Relaxed structures from a DFT study of a free-standing (11-20) film of 10 cation layers cut from wurtzite (P63mc) AlN; with 3 H2O taken up on each face per 27 Å² cell

They can include metastable forms, forms that only their symmetry keeps from distorting, and reference structures, such as a clean host or a free molecule. Many lattices were held, and may come from another functional. Learned potentials proposed many of the starting structures, and made any amorphous part.

A film (20 Al, 12 H, 20 N and 6 O atoms), relaxed in r2SCAN+rVV10:
58
Lattice="4.9695 0 0 0 5.3723 0 0 0 35.8" pbc="T T F"
H 2.246 1.838 6.996
H 0.808 1.753 7.795
N 1.809 1.875 7.907
H 2.148 3.825 8.535
Al 2.562 0.975 9.288
N 2.222 4.432 9.372
O 4.254 1.14 9.47
H 3.008 4.025 9.907
H 1.349 4.222 9.874
O 1.79 1.477 10.88
Al 4.962 1.807 10.877
O 4.624 3.503 11.074
H 2.211 3.968 11.784
Al 2.499 0.898 12.437
N 4.37 0.888 12.444
Al 4.95 4.466 12.468
N 1.885 4.506 12.589
N 1.89 1.78 13.986
Al 4.958 1.787 13.995
N 4.379 3.577 14.044
Al 2.499 3.557 14.076
Al 2.481 0.889 15.556
N 4.378 0.895 15.56
N 1.892 4.474 15.596
Al 4.966 4.475 15.584
N 1.893 1.789 17.107
Al 4.965 1.79 17.113
Al 2.482 3.58 17.142
N 4.378 3.581 17.136
Al 2.482 0.894 18.658
N 4.378 0.895 18.664
N 1.893 4.475 18.693
Al 4.965 4.476 18.687
N 1.892 1.789 20.204
Al 4.965 1.79 20.217
Al 2.482 3.576 20.244
N 4.379 3.582 20.24
Al 2.499 0.873 21.724
N 4.379 0.892 21.757
N 1.89 4.468 21.814
Al 4.958 4.474 21.805
N 1.885 1.822 23.212
Al 4.95 1.782 23.333
Al 2.499 3.586 23.363
N 4.37 3.576 23.357
H 2.211 1.283 24.016
O 4.623 0.819 24.727
O 1.79 4.166 24.92
Al 4.962 4.496 24.923
H 3.007 1.343 25.894
H 1.349 1.539 25.927
O 4.254 3.83 26.33
N 2.222 1.749 26.429
Al 2.562 3.666 26.513
H 2.148 1.143 27.265
N 1.809 4.566 27.893
H 0.808 4.444 28.007
H 2.248 4.53 28.804

A film (20 Al, 12 H, 20 N and 6 O atoms), relaxed in r2SCAN+rVV10:
58
Lattice="4.9695 0 0 0 5.3723 0 0 0 35.7" pbc="T T F"
H 2.241 1.844 6.988
H 0.801 1.759 7.786
N 1.802 1.88 7.9
H 2.146 3.831 8.527
Al 2.556 0.981 9.28
N 2.22 4.437 9.364
O 4.248 1.147 9.461
H 3.007 4.031 9.899
H 1.347 4.225 9.866
O 1.784 1.482 10.872
Al 4.956 1.813 10.868
O 4.618 3.508 11.065
H 2.206 3.972 11.775
Al 2.493 0.903 12.429
N 4.364 0.893 12.435
Al 4.944 4.471 12.459
N 1.879 4.511 12.58
N 1.884 1.785 13.978
Al 4.952 1.792 13.986
N 4.372 3.582 14.035
Al 2.493 3.562 14.067
Al 2.475 0.893 15.548
N 4.372 0.9 15.551
N 1.885 4.478 15.586
Al 4.959 4.48 15.574
N 1.886 1.793 17.099
Al 4.958 1.795 17.104
Al 2.475 3.584 17.132
N 4.371 3.585 17.127
Al 2.475 0.898 18.651
N 4.371 0.9 18.655
N 1.886 4.48 18.682
Al 4.958 4.481 18.678
N 1.887 1.793 20.199
Al 4.961 1.794 20.208
Al 2.475 3.58 20.231
N 4.372 3.586 20.232
Al 2.497 0.879 21.723
N 4.376 0.898 21.746
N 1.884 4.475 21.797
Al 4.953 4.481 21.794
N 1.883 1.829 23.205
Al 4.952 1.784 23.325
Al 2.492 3.589 23.333
N 4.363 3.579 23.353
H 2.196 1.347 24.054
O 4.625 0.82 24.705
O 1.793 4.167 24.898
Al 4.963 4.514 24.892
H 2.95 1.201 26.147
H 1.331 1.49 26.159
Al 2.597 3.509 26.395
O 4.265 3.919 26.365
N 2.213 1.737 26.615
H 1.848 0.164 27.642
H 0.644 4.354 27.554
N 1.65 4.516 27.758
H 1.845 4.235 28.712

A film (20 Al, 12 H, 20 N and 6 O atoms), relaxed in r2SCAN+rVV10:
58
Lattice="4.9695 0 0 0 5.3723 0 0 0 35.7" pbc="T T F"
H 2.242 1.837 7.01
H 0.805 1.753 7.811
N 1.806 1.875 7.922
H 2.148 3.828 8.549
Al 2.562 0.978 9.303
N 2.223 4.433 9.386
O 4.254 1.145 9.485
H 3.009 4.027 9.92
H 1.35 4.223 9.888
O 1.789 1.479 10.895
Al 4.961 1.811 10.892
O 4.625 3.507 11.088
H 2.211 3.971 11.799
Al 2.499 0.902 12.453
N 4.37 0.892 12.459
Al 4.95 4.469 12.483
N 1.885 4.509 12.604
N 1.891 1.784 14.003
Al 4.959 1.79 14.011
Al 2.5 3.561 14.092
N 4.379 3.58 14.059
Al 2.482 0.892 15.574
N 4.38 0.899 15.577
N 1.893 4.477 15.612
Al 4.967 4.478 15.599
N 1.895 1.792 17.126
Al 4.966 1.793 17.13
Al 2.484 3.583 17.159
N 4.379 3.584 17.152
Al 2.484 0.897 18.679
N 4.38 0.898 18.682
N 1.895 4.479 18.71
Al 4.967 4.48 18.703
N 1.894 1.791 20.229
Al 4.967 1.792 20.235
Al 2.484 3.58 20.26
N 4.38 3.584 20.255
Al 2.501 0.878 21.753
N 4.382 0.893 21.773
N 1.892 4.472 21.828
Al 4.96 4.476 21.818
N 1.892 1.824 23.251
Al 4.952 1.774 23.353
Al 2.5 3.591 23.373
N 4.37 3.571 23.365
H 2.243 1.306 24.063
O 4.629 0.807 24.738
O 1.786 4.209 24.918
Al 4.945 4.492 24.922
H 1.179 1.661 25.889
O 4.238 3.76 26.321
Al 2.536 3.756 26.51
N 1.562 2.081 26.748
H 0.691 2.397 27.188
H 1.911 1.256 27.283
N 1.995 4.82 27.895
H 1.049 4.72 28.243
H 2.618 4.896 28.69
